Relaxed structures from a DFT study of an O vacancy near the interface of Hf0.5Zr0.5O2/SiO2 on Si(001)

They can include metastable forms and reference structures, such as a clean host or a free molecule. Learned potentials proposed many of the starting structures, and made any amorphous part.

A reaction's end (H6Hf17O129Si122Zr16, charge +2), relaxed in r2SCAN:
290
Lattice="10.8885 0 0 0 10.8885 0 1.0861 -0.355 38.0228" pbc="T T T"
O 2.869 2.751 0.09
O 8.334 8.125 0.153
Si 4.045 3.875 0.287
Si 9.467 9.29 0.277
Si 1.615 1.75 0.409
Si 2.016 7.075 0.411
Si 4.113 9.405 0.419
Si 7.218 6.987 0.488
Si 7.522 1.819 0.589
Si 9.192 3.594 0.604
Si 2.839 0.071 1.615
Si 0.247 8.172 1.558
Si 8.489 0.035 1.727
Si 5.679 2.8 1.658
Si 3.042 5.477 1.732
Si 5.646 8.209 1.735
Si 0.119 2.781 1.842
Si 8.321 5.404 1.794
Si 4.277 1.398 2.983
Si 9.789 6.813 3.007
Si 1.54 9.557 3.007
Si 1.568 4.173 3.076
Si 4.359 6.823 3.134
Si 7.038 9.585 3.054
Si 9.799 1.315 3.194
Si 6.936 4.126 3.161
Si 5.634 0.044 4.39
Si 8.358 2.725 4.442
Si 2.934 2.756 4.386
Si 0.22 5.507 4.447
Si 2.922 8.208 4.39
Si 8.408 8.184 4.38
Si 0.264 -0.03 4.504
Si 5.656 5.486 4.543
Si 1.612 1.392 5.802
Si 6.988 1.382 5.787
Si 4.257 4.101 5.811
Si 9.737 4.11 5.784
Si 1.574 6.865 5.789
Si 7.063 6.855 5.818
Si 9.739 9.518 5.804
Si 4.289 9.562 5.773
Si 8.364 0.016 7.124
Si 0.216 2.747 7.144
Si 5.642 2.747 7.148
Si 2.912 5.489 7.144
Si 2.955 0.035 7.173
Si 8.397 5.468 7.176
Si 0.209 8.178 7.173
Si 5.663 8.21 7.15
Si 4.316 1.399 8.537
Si 9.717 1.379 8.489
Si 1.562 4.135 8.507
Si 7.001 4.101 8.513
Si 4.293 6.828 8.504
Si 1.57 9.548 8.514
Si 7.027 9.568 8.518
Si 9.747 6.827 8.551
Si 11.056 -0.001 9.846
Si 5.692 0.045 9.886
Si 8.349 2.724 9.868
Si 2.954 2.802 9.854
Si 5.644 5.463 9.875
Si 11.096 5.461 9.904
Si 2.947 8.195 9.872
Si 8.368 8.197 9.892
Si 1.559 1.401 11.096
Si 9.684 4.1 11.219
Si 1.581 6.837 11.241
Si 6.984 6.835 11.234
Si 4.346 9.554 11.213
Si 7.025 1.381 11.306
Si 4.312 4.125 11.293
Si 9.705 9.557 11.286
Si 2.956 0.098 12.425
Si 11.065 2.678 12.467
Si 2.958 5.53 12.633
Si 8.326 5.476 12.59
Si 5.674 8.201 12.643
Si 11.103 8.189 12.601
Si 8.329 -0.016 12.715
Si 5.673 2.75 12.679
Si 1.53 4.061 13.764
Si 1.657 9.622 13.78
Si 4.277 1.326 13.947
Si 9.715 6.828 13.947
Si 9.78 1.347 13.959
Si 6.998 4.148 14.06
Si 4.248 6.943 14.066
Si 6.992 9.505 14.165
Si 2.627 2.514 15.098
Si 10.916 5.204 15.102
Si 0.549 0.201 15.198
Si 8.718 2.996 15.209
Si 3.282 8.796 15.243
Si 5.834 5.799 15.346
Si 5.092 10.421 15.261
Si 8.216 7.867 15.458
O 1.563 1.401 15.659
O 9.829 4.107 15.753
O 7.046 6.789 15.833
H 0.795 5.853 16.193
O 8.142 2.214 16.543
O 3.083 3.268 16.478
O 11.203 10.279 16.623
H 5.364 -0.037 16.666
O 2.51 8.682 16.734
O 5.066 5.46 16.763
O 8.907 8.155 16.949
Si 1.295 9.379 17.56
O 6.43 3.602 17.931
Si 7.803 2.758 18.013
Si 2.547 3.385 17.988
O 1.02 4 18.044
O 9.964 5.96 18.05
Si 5.249 4.682 18.147
Si 9.776 7.569 18.177
O 11.234 8.256 18.254
O 9.168 3.502 18.545
Si 10.456 4.513 18.587
O 2.531 1.948 18.718
O 3.774 4.222 18.689
O 1.957 10.256 18.768
O 7.367 1.565 19.008
O 5.875 5.59 19.358
Si 2.048 0.726 19.626
O 8.996 7.865 19.624
O 6.501 10.109 19.974
Si 7.449 0.527 20.208
O 11.46 1.113 20.205
O 10.74 4.728 20.19
O 9.031 0.123 20.315
O 2.994 0.572 20.938
Si 6.325 5.224 20.859
Si 10.156 0.978 21.09
O 7.798 4.614 21.177
Si 9.172 8.171 21.192
H 9.628 2.419 21.263
Hf 5.903 8.803 21.29
O 5.255 4.163 21.516
O 6.322 6.71 21.553
O 10.365 9.115 21.61
O 7.153 1.18 21.676
Zr 9.733 4.738 21.784
O 3.199 5.729 21.751
O 4.061 8.231 21.96
O 7.8 8.674 22.021
O 9.344 6.742 22.053
O 2.804 3.124 22.293
Si 3.861 4.348 22.276
O 1.451 7.613 22.275
Si 2.944 7.157 22.445
O 10.411 0.574 22.633
O 5.318 10.288 22.58
Hf 3.098 1.037 22.834
H 8.596 2.207 22.834
O 11.242 4.698 23.187
Zr 11.494 9.191 23.243
O 2.449 9.974 23.29
Zr 7.572 6.723 23.383
Hf 6.511 0.809 23.518
O 4.877 1.936 23.559
O 1.47 1.759 23.817
O 8.52 2.116 23.803
O 6.435 5.074 23.83
O 3.832 4.577 23.936
O 8.833 4.963 23.971
O 3.324 7.191 24.112
O 5.864 7.654 24.13
Zr 4.362 9.199 24.146
Hf 1.823 3.799 24.257
Hf 10.513 1.405 24.529
O 8.771 7.475 24.845
O 11.479 7.77 24.773
Zr 10.444 5.978 24.873
O 6.148 10.184 24.913
O 10.749 10.382 24.923
O 3.651 0.336 25.038
Hf 5.019 5.948 25.034
Zr 7.469 3.734 25.064
O 6.689 1.736 25.417
O 11.032 3.185 25.451
O 1.456 5.466 25.497
Zr 4.569 2.207 25.718
O 2.741 2.96 25.961
O 5.578 4.026 25.971
Hf 2.177 7.313 26.106
O 3.707 8.795 26.078
O 6.774 6.206 26.324
O 8.504 9.754 26.455
O 3.81 6.073 26.6
O 1.362 0.772 26.843
O 9.798 1.348 26.801
O 9.85 6.015 26.75
Hf 8.298 7.61 26.84
Zr 6.717 10.583 26.815
O 8.034 3.756 26.939
Zr 2.961 10.5 26.942
O 1.321 9.103 26.96
Hf 10.422 10.209 26.954
O 4.739 0.887 27.314
Hf 1.031 2.72 27.324
O 6.517 8.729 27.605
O 9.984 8.208 27.917
Zr 6.552 4.929 27.983
O 1.938 6.888 28.146
O 7.276 1.102 28.183
O 10.399 3.839 28.257
Hf 8.89 2.393 28.354
O 2.329 3.797 28.397
O 4.961 3.686 28.529
Zr 3.426 5.513 28.616
O 8.075 6.229 28.617
Hf 9.966 5.757 28.863
O 5.291 6.4 28.94
O 2.769 9.769 28.947
O 10.652 10.42 28.972
Zr 0.865 8.531 29.078
Zr 5.648 1.891 29.273
O 0.996 1.886 29.374
O 7.391 3.443 29.41
Hf 5.826 8.339 29.496
O 5.451 10.467 29.655
O 3.779 1.51 29.923
O 11.004 6.957 30.112
O 9.308 1.854 30.263
Hf 2.415 2.978 30.309
O 7.453 8.238 30.449
O 2.915 5.106 30.469
Hf 3.655 10.372 30.589
Zr 10.94 0.529 30.709
O 9.616 4.662 30.774
O 4.432 8.478 30.942
O 0.927 9.358 30.984
O 5.887 2.532 31.292
Zr 7.976 3.255 31.47
O 2.034 0.881 31.653
O 1.08 3.647 31.733
Si 10.624 4.497 32.031
Si 7.76 8.411 32.031
O 3.555 3.371 32.136
O 7.099 4.958 32.102
O 2.433 7.223 32.345
O 9.214 7.834 32.289
Hf 11.2 7.883 32.282
O 9.919 0.141 32.387
O 7.516 9.96 32.394
Si 4.893 2.607 32.599
Zr 2.573 5.184 32.609
O 7.831 1.707 32.664
O 11.275 5.82 32.663
O 3.253 9.85 32.747
O 6.529 7.601 32.815
O 4.338 1.109 32.93
Si 8.434 0.259 33.029
O 4.76 5.956 33.029
Si 2.815 0.493 33.066
O 9.768 3.612 33.116
Hf 4.092 7.967 33.068
Si 6.416 5.946 33.165
O 5.489 3.337 33.918
O 11.209 8.764 34.019
O 1.97 0.8 34.363
O 2.455 5.24 34.539
O 8.267 0.095 34.636
O 7.237 5.838 34.556
Si 10.005 3.456 34.804
O 3.441 7.64 34.895
O 11.534 2.895 35.096
O 8.793 2.536 35.295
O 9.679 4.943 35.323
O 9.277 7.494 35.293
O 3.51 2.574 35.352
Si 1.985 1.975 35.51
Si 5.137 2.829 35.466
Si 10.758 8.185 35.468
O 6.213 1.593 35.591
Si 8.52 6.08 35.553
Si 2.458 6.501 35.572
Si 7.824 1.273 35.662
O 11.837 7.026 35.792
O 5.459 3.844 36.69
O 10.818 9.268 36.689
O 1.894 1.29 36.963
O 2.875 5.925 37.015
O 7.894 6.01 37.038
O 8.186 0.823 37.147
H 5.84 9.618 37.221
H 10.734 3.636 37.274
O 4.111 7.917 37.956

A reaction's end (H6Hf17O129Si122Zr16, charge +2), relaxed in r2SCAN:
290
Lattice="10.8885 0 0 0 10.8885 0 1.0861 -0.355 38.0228" pbc="T T T"
O 2.874 2.743 0.091
O 8.339 8.117 0.16
Si 4.047 3.871 0.287
Si 9.47 9.284 0.282
Si 1.617 1.746 0.404
Si 2.019 7.067 0.406
Si 4.118 9.396 0.419
Si 7.221 6.981 0.491
Si 7.524 1.812 0.585
Si 9.195 3.585 0.603
Si 2.841 0.062 1.609
Si 0.251 8.161 1.557
Si 8.488 0.027 1.726
Si 5.682 2.791 1.656
Si 3.042 5.468 1.731
Si 5.648 8.199 1.737
Si 0.121 2.769 1.842
Si 8.323 5.394 1.793
Si 4.28 1.385 2.979
Si 9.794 6.799 3.004
Si 1.545 9.544 3.004
Si 1.572 4.159 3.075
Si 4.361 6.809 3.132
Si 7.042 9.573 3.054
Si 9.802 1.302 3.193
Si 6.94 4.112 3.159
Si 5.636 0.029 4.387
Si 2.938 2.74 4.384
Si 8.361 2.71 4.439
Si 0.223 5.491 4.445
Si 2.925 8.193 4.387
Si 8.412 8.168 4.377
Si 5.658 5.469 4.541
Si 0.267 10.842 4.5
Si 1.616 1.373 5.798
Si 6.992 1.365 5.783
Si 4.262 4.082 5.809
Si 9.742 4.092 5.781
Si 1.578 6.848 5.785
Si 7.067 6.837 5.814
Si 4.293 9.544 5.77
Si 9.744 9.499 5.801
Si 8.367 -0.004 7.118
Si 0.219 2.726 7.14
Si 5.646 2.727 7.146
Si 2.914 5.469 7.139
Si 5.667 8.19 7.145
Si 2.958 0.015 7.169
Si 8.4 5.447 7.173
Si 0.214 8.158 7.17
Si 4.321 1.376 8.533
Si 9.722 1.356 8.483
Si 1.567 4.111 8.501
Si 7.009 4.077 8.51
Si 4.296 6.805 8.498
Si 9.753 6.803 8.546
Si 1.575 9.525 8.512
Si 7.031 9.547 8.511
Si 11.061 -0.022 9.843
Si 2.956 2.776 9.848
Si 5.695 0.019 9.882
Si 8.357 2.697 9.867
Si 5.646 5.437 9.866
Si 11.101 5.432 9.899
Si 2.951 8.169 9.868
Si 8.373 8.176 9.881
Si 1.564 1.377 11.098
Si 9.698 4.064 11.22
Si 1.587 6.806 11.235
Si 6.99 6.81 11.215
Si 4.349 9.528 11.209
Si 7.029 1.353 11.302
Si 4.316 4.094 11.285
Si 9.708 9.533 11.277
Si 2.959 0.07 12.424
Si 11.081 2.649 12.484
Si 8.326 5.445 12.566
Si 2.964 5.495 12.627
Si 5.682 8.168 12.628
Si 11.104 8.16 12.587
Si 8.333 -0.044 12.71
Si 5.673 2.719 12.674
Si 1.552 4.032 13.787
Si 1.659 9.584 13.771
Si 4.282 1.293 13.949
Si 9.713 6.79 13.918
Si 9.782 1.311 13.966
Si 7.002 4.125 14.041
Si 4.265 6.902 14.049
Si 6.994 9.471 14.152
Si 2.64 2.471 15.124
Si 10.919 5.185 15.092
Si 0.554 0.155 15.198
Si 8.719 2.982 15.191
Si 3.292 8.743 15.216
Si 5.837 5.761 15.349
Si 5.094 10.379 15.255
Si 8.215 7.824 15.425
O 1.558 1.362 15.646
O 9.832 4.088 15.74
O 7.045 6.755 15.845
H 0.784 5.854 16.18
O 8.111 2.227 16.524
O 3.092 3.148 16.546
O 11.248 10.242 16.637
H 5.364 -0.088 16.663
O 2.514 8.581 16.7
O 5.052 5.395 16.754
O 8.954 8.125 16.892
Si 1.348 9.325 17.547
Si 7.807 2.749 18.007
Si 2.525 3.332 18.037
O 6.443 3.606 18
O 1.028 4.012 18.037
O 9.988 5.935 18.04
Si 9.8 7.539 18.128
Si 5.235 4.664 18.165
O 11.247 8.249 18.276
O 9.18 3.478 18.534
Si 10.462 4.489 18.594
O 3.775 4.156 18.719
O 2.102 10.185 18.721
O 2.361 1.94 18.84
O 7.4 1.525 18.965
O 5.829 5.633 19.346
O 8.974 7.822 19.554
Si 2.029 0.609 19.66
O 6.344 10.143 19.932
O 8.882 -0.09 20.242
Si 7.364 0.507 20.177
O 11.368 0.672 20.213
O 10.72 4.679 20.205
Si 6.307 5.315 20.85
O 2.955 0.547 20.993
Si 10.239 -0.059 21.058
H 9.75 2.632 21.081
Si 9.143 8.171 21.099
O 7.804 4.771 21.173
Hf 5.854 8.87 21.312
O 10.438 9.173 21.337
O 5.257 4.25 21.524
O 6.297 6.8 21.542
O 7.135 1.186 21.625
H 9.189 2.523 21.581
Zr 9.733 4.814 21.821
O 3.167 5.79 21.773
O 7.842 8.743 21.942
O 4.012 8.305 21.957
O 9.43 6.856 22.051
O 2.835 3.167 22.301
Si 3.863 4.417 22.29
O 1.41 7.69 22.308
Si 2.911 7.222 22.469
O 10.32 0.334 22.622
O 5.339 10.337 22.607
Hf 3.08 1.094 22.875
O 11.265 4.789 23.171
Zr 11.49 9.254 23.341
Zr 7.579 6.772 23.373
O 2.4 10.006 23.353
Hf 6.594 0.895 23.52
O 4.91 1.979 23.572
O 1.362 1.809 23.694
O 6.473 5.123 23.828
O 8.514 2.131 23.928
O 3.833 4.634 23.944
O 8.863 5.037 23.94
O 3.322 7.255 24.122
O 5.875 7.7 24.105
Hf 1.807 3.826 24.241
Zr 4.394 9.257 24.173
Hf 10.376 1.477 24.475
O 8.771 7.538 24.831
O 11.481 7.843 24.819
Zr 10.452 6.034 24.884
O 6.2 10.229 24.895
O 3.655 0.377 25.026
Zr 7.532 3.709 25.022
Hf 5.047 5.981 25.035
O 10.761 10.47 24.957
O 11.018 3.213 25.416
O 6.652 1.747 25.483
O 1.457 5.512 25.492
Zr 4.59 2.257 25.719
O 2.719 2.973 25.914
O 5.611 4.068 25.946
Hf 2.205 7.346 26.128
O 3.744 8.831 26.099
O 6.764 6.291 26.332
O 8.54 9.808 26.483
O 3.821 6.094 26.593
O 9.839 6.053 26.739
Zr 6.746 -0.236 26.802
O 9.854 1.408 26.843
Hf 8.302 7.667 26.848
O 1.41 0.796 26.918
O 8.054 3.788 26.913
O 1.346 9.136 26.98
Hf 10.461 10.268 26.976
Zr 2.998 10.532 26.98
O 4.747 0.915 27.321
Hf 1.019 2.743 27.299
O 6.534 8.791 27.607
Zr 6.567 4.963 27.945
O 10.005 8.214 27.938
O 7.296 1.15 28.192
O 1.956 6.909 28.154
O 10.411 3.898 28.253
Hf 8.905 2.451 28.371
O 2.341 3.798 28.376
O 4.973 3.713 28.49
Zr 3.442 5.517 28.608
O 8.077 6.268 28.605
Hf 9.971 5.814 28.861
O 5.295 6.427 28.93
O 2.793 9.786 28.97
O 10.66 10.439 28.995
Zr 0.882 8.557 29.097
Zr 5.656 1.927 29.267
O 0.968 1.927 29.387
O 7.394 3.493 29.406
Hf 5.832 8.365 29.485
O 5.469 10.507 29.669
O 3.781 1.543 29.913
O 11.022 6.985 30.129
O 9.303 1.895 30.278
Hf 2.405 2.997 30.3
O 7.45 8.247 30.45
O 2.917 5.118 30.456
Hf 3.684 10.407 30.603
Zr 10.941 0.559 30.723
O 9.615 4.702 30.774
O 4.454 8.51 30.95
O 0.927 9.387 31.001
O 5.884 2.571 31.285
Zr 7.975 3.286 31.47
O 2.037 0.908 31.653
O 1.08 3.68 31.733
Si 10.621 4.528 32.03
Si 7.756 8.437 32.029
O 3.549 3.393 32.136
O 7.104 4.989 32.106
O 2.437 7.246 32.337
O 9.213 7.869 32.293
Hf 11.199 7.908 32.287
O 9.912 0.172 32.394
O 7.508 9.989 32.376
Si 4.891 2.635 32.592
Zr 2.57 5.206 32.6
O 7.818 1.737 32.667
O 11.272 5.847 32.673
O 6.532 7.63 32.827
O 3.257 9.873 32.752
O 4.341 1.13 32.915
Si 8.422 0.286 33.023
O 4.763 5.98 33.026
Si 2.817 0.516 33.065
O 9.768 3.634 33.113
Hf 4.094 7.988 33.066
Si 6.418 5.974 33.167
O 5.485 3.357 33.918
O 11.212 8.781 34.03
O 1.972 0.819 34.362
O 2.457 5.252 34.531
O 8.254 0.108 34.628
O 7.234 5.858 34.561
Si 10.004 3.469 34.799
O 3.441 7.653 34.895
O 11.533 2.91 35.097
O 8.796 2.545 35.293
O 9.678 4.953 35.325
O 9.28 7.504 35.301
O 3.509 2.59 35.355
Si 1.984 1.992 35.509
Si 5.136 2.845 35.464
Si 10.761 8.193 35.473
O 6.212 1.61 35.59
Si 8.52 6.091 35.554
Si 2.461 6.509 35.567
Si 7.822 1.286 35.657
O 11.84 7.033 35.795
O 5.457 3.853 36.694
O 10.82 9.271 36.699
O 1.894 1.298 36.959
O 2.878 5.924 37.008
O 7.894 6.012 37.04
O 8.185 0.827 37.14
H 5.849 9.607 37.222
H 10.739 3.629 37.276
O 4.117 7.907 37.958

A reaction's end (H6Hf17O129Si122Zr16, charge +2), relaxed in HSE06:
290
Lattice="10.8885 0 0 0 10.8885 0 1.0861 -0.355 38.0228" pbc="T T T"
O 2.872 2.732 0.114
O 8.337 8.114 0.177
Si 4.045 3.855 0.3
Si 9.47 9.274 0.29
Si 1.619 1.734 0.421
Si 2.017 7.07 0.413
Si 4.113 9.398 0.439
Si 7.218 6.98 0.499
Si 7.52 1.807 0.605
Si 9.185 3.578 0.631
Si 2.838 0.061 1.633
Si 0.248 8.158 1.569
Si 8.487 0.019 1.735
Si 5.677 2.786 1.674
Si 3.039 5.465 1.733
Si 5.645 8.197 1.748
Si 8.316 5.395 1.808
Si 0.119 2.764 1.851
Si 4.275 1.387 2.997
Si 9.788 6.801 3.014
Si 1.537 9.545 3.018
Si 1.567 4.162 3.08
Si 4.355 6.808 3.138
Si 7.037 9.574 3.063
Si 9.797 1.301 3.2
Si 6.932 4.115 3.17
Si 5.634 0.032 4.396
Si 2.932 2.748 4.392
Si 8.357 2.714 4.442
Si 0.219 5.494 4.45
Si 2.921 8.196 4.393
Si 8.407 8.172 4.385
Si 0.261 -0.042 4.51
Si 5.651 5.474 4.55
Si 1.609 1.382 5.804
Si 6.987 1.372 5.788
Si 4.254 4.09 5.816
Si 9.736 4.098 5.784
Si 7.061 6.845 5.82
Si 1.572 6.854 5.789
Si 9.736 9.507 5.809
Si 4.288 9.55 5.775
Si 8.362 0.007 7.123
Si 0.214 2.737 7.143
Si 5.64 2.737 7.147
Si 2.909 5.481 7.144
Si 5.662 8.2 7.149
Si 2.954 0.025 7.171
Si 8.395 5.457 7.174
Si 0.208 8.167 7.172
Si 4.315 1.389 8.534
Si 9.715 1.37 8.486
Si 1.56 4.125 8.502
Si 7 4.091 8.509
Si 4.291 6.819 8.501
Si 9.746 6.817 8.547
Si 1.57 9.538 8.51
Si 7.025 9.559 8.514
Si 11.054 -0.01 9.838
Si 2.952 2.794 9.846
Si 5.69 0.035 9.881
Si 8.348 2.716 9.863
Si 5.642 5.454 9.866
Si 11.096 5.452 9.897
Si 2.947 8.188 9.867
Si 8.366 8.189 9.884
Si 1.557 1.392 11.085
Si 9.684 4.092 11.21
Si 1.581 6.829 11.232
Si 6.981 6.828 11.221
Si 4.346 9.546 11.208
Si 7.023 1.372 11.298
Si 4.31 4.118 11.283
Si 9.704 9.549 11.274
Si 2.957 0.094 12.412
Si 11.064 2.669 12.455
Si 2.96 5.525 12.623
Si 8.325 5.472 12.573
Si 5.675 8.19 12.634
Si 11.102 8.182 12.587
Si 8.327 -0.026 12.702
Si 5.669 2.743 12.665
Si 1.53 4.055 13.746
Si 1.657 9.615 13.761
Si 4.273 1.322 13.934
Si 9.776 1.339 13.943
Si 9.713 6.823 13.93
Si 6.997 4.144 14.037
Si 4.25 6.934 14.06
Si 6.995 9.493 14.149
Si 2.621 2.511 15.087
Si 10.909 5.194 15.078
Si 0.549 0.195 15.175
Si 8.711 2.991 15.187
Si 3.284 8.794 15.223
Si 5.095 10.413 15.234
Si 5.842 5.791 15.336
Si 8.22 7.86 15.451
O 1.557 1.396 15.627
O 9.82 4.101 15.716
O 7.05 6.784 15.812
H 0.777 5.834 16.179
O 8.133 2.223 16.526
O 3.058 3.26 16.474
H 5.369 -0.053 16.64
O 11.209 10.278 16.601
O 2.519 8.694 16.717
O 5.097 5.437 16.759
O 8.909 8.139 16.944
Si 1.303 9.387 17.541
Si 7.811 2.75 18.003
Si 2.541 3.388 17.986
O 6.426 3.571 17.956
O 1.022 4.016 18.06
Si 5.259 4.667 18.148
O 9.982 5.969 18.07
Si 9.787 7.576 18.176
O 11.242 8.266 18.234
O 9.167 3.512 18.522
Si 10.456 4.516 18.6
O 2.519 1.961 18.728
O 3.776 4.221 18.672
O 1.959 10.269 18.748
O 7.411 1.544 18.994
O 5.883 5.57 19.363
Si 2.026 0.731 19.618
O 9.023 7.884 19.628
O 6.489 10.114 19.976
Si 7.445 0.524 20.21
O 11.427 1.101 20.174
O 10.711 4.705 20.207
O 9.015 0.099 20.354
O 2.949 0.582 20.945
Si 6.321 5.22 20.87
Si 10.146 0.974 21.092
O 7.789 4.615 21.209
Si 9.169 8.174 21.201
H 9.61 2.41 21.259
Hf 5.897 8.799 21.285
O 5.242 4.175 21.529
O 6.314 6.709 21.555
O 7.131 1.191 21.667
O 10.35 9.109 21.662
Zr 9.722 4.752 21.801
O 3.189 5.743 21.763
O 4.064 8.239 21.968
O 7.789 8.661 22.016
O 9.326 6.739 22.052
O 2.794 3.145 22.309
Si 3.85 4.364 22.287
O 1.457 7.634 22.283
Si 2.945 7.172 22.455
O 10.431 0.592 22.632
O 5.33 10.274 22.59
Hf 3.072 1.047 22.839
H 8.594 2.216 22.838
O 11.213 4.709 23.208
Zr 11.504 9.194 23.259
O 2.457 9.977 23.302
Zr 7.561 6.728 23.384
Hf 6.495 0.818 23.508
O 4.852 1.927 23.557
O 1.462 1.78 23.824
O 8.518 2.127 23.804
O 6.433 5.091 23.845
O 3.825 4.596 23.942
O 8.82 4.974 23.987
O 3.324 7.21 24.119
O 5.863 7.661 24.136
Zr 4.364 9.209 24.152
Hf 1.815 3.817 24.269
Hf 10.51 1.418 24.531
O 11.463 7.776 24.772
Zr 10.428 5.991 24.885
O 8.756 7.463 24.851
O 6.127 10.209 24.927
O 10.75 10.395 24.92
O 3.638 0.348 25.049
Hf 5.016 5.956 25.047
Zr 7.449 3.747 25.07
O 6.67 1.765 25.392
O 11.039 3.186 25.463
O 1.436 5.484 25.498
Zr 4.561 2.203 25.708
O 2.745 2.97 25.959
O 5.569 4.03 25.973
Hf 2.173 7.325 26.108
O 3.697 8.813 26.072
O 6.758 6.213 26.344
O 8.489 9.77 26.446
O 3.794 6.081 26.603
O 9.793 1.352 26.796
O 9.852 6.036 26.766
Hf 8.293 7.62 26.846
Zr 6.711 10.588 26.817
O 1.367 0.779 26.853
O 8.016 3.767 26.938
Hf 10.416 10.215 26.948
Zr 2.955 10.507 26.944
O 1.322 9.116 26.959
O 4.733 0.901 27.305
Hf 1.039 2.724 27.331
O 6.52 8.749 27.611
O 9.979 8.251 27.897
Zr 6.548 4.938 27.987
O 7.254 1.117 28.172
O 1.964 6.922 28.153
Hf 8.877 2.394 28.345
O 10.391 3.833 28.255
O 2.329 3.818 28.4
O 4.972 3.701 28.545
Zr 3.423 5.531 28.616
O 8.068 6.235 28.618
Hf 9.951 5.741 28.872
O 5.283 6.411 28.933
O 2.764 9.784 28.944
O 10.667 10.432 28.964
Zr 0.857 8.541 29.065
Zr 5.644 1.907 29.271
O 1.006 1.901 29.385
O 7.394 3.448 29.415
Hf 5.826 8.351 29.498
O 5.442 10.475 29.641
O 3.789 1.526 29.927
O 10.996 6.962 30.077
O 9.31 1.85 30.245
Hf 2.426 2.996 30.309
O 2.92 5.118 30.463
O 7.452 8.263 30.45
Hf 3.655 10.386 30.583
Zr 10.942 0.535 30.691
O 9.627 4.646 30.792
O 4.441 8.5 30.946
O 0.916 9.356 30.966
O 5.9 2.527 31.295
Zr 7.981 3.255 31.465
O 2.032 0.876 31.648
O 1.105 3.664 31.743
Si 10.642 4.497 32.045
Si 7.774 8.422 32.027
O 3.575 3.397 32.125
O 7.114 4.945 32.121
O 2.449 7.231 32.346
O 9.227 7.844 32.27
Hf 11.209 7.894 32.282
O 9.932 0.147 32.365
O 7.534 9.965 32.406
Si 4.898 2.613 32.595
Zr 2.587 5.2 32.6
O 11.294 5.832 32.645
O 7.862 1.716 32.651
O 3.259 9.86 32.744
O 6.553 7.602 32.809
O 4.327 1.121 32.916
Si 8.457 0.268 33.024
O 4.782 5.974 33.027
Si 2.812 0.498 33.062
O 9.804 3.617 33.139
Hf 4.106 7.977 33.067
Si 6.435 5.952 33.168
O 5.485 3.326 33.925
O 11.202 8.762 34.023
O 1.973 0.808 34.359
O 2.476 5.259 34.522
O 8.295 0.11 34.63
O 7.25 5.851 34.562
Si 10.026 3.457 34.824
O 3.461 7.651 34.893
O 11.551 2.895 35.128
O 8.817 2.533 35.304
O 9.683 4.938 35.344
O 9.293 7.485 35.306
O 3.522 2.554 35.367
Si 1.997 1.964 35.523
Si 5.147 2.813 35.471
Si 10.769 8.18 35.474
O 6.235 1.589 35.584
Si 8.528 6.079 35.565
Si 2.48 6.511 35.563
Si 7.845 1.276 35.665
O 11.859 7.032 35.78
O 5.463 3.814 36.705
O 10.825 9.249 36.704
O 1.911 1.268 36.969
O 2.887 5.937 37.008
O 7.897 6.013 37.046
O 8.193 0.832 37.153
H 5.838 9.614 37.243
H 10.715 3.616 37.297
O 4.109 7.917 37.979
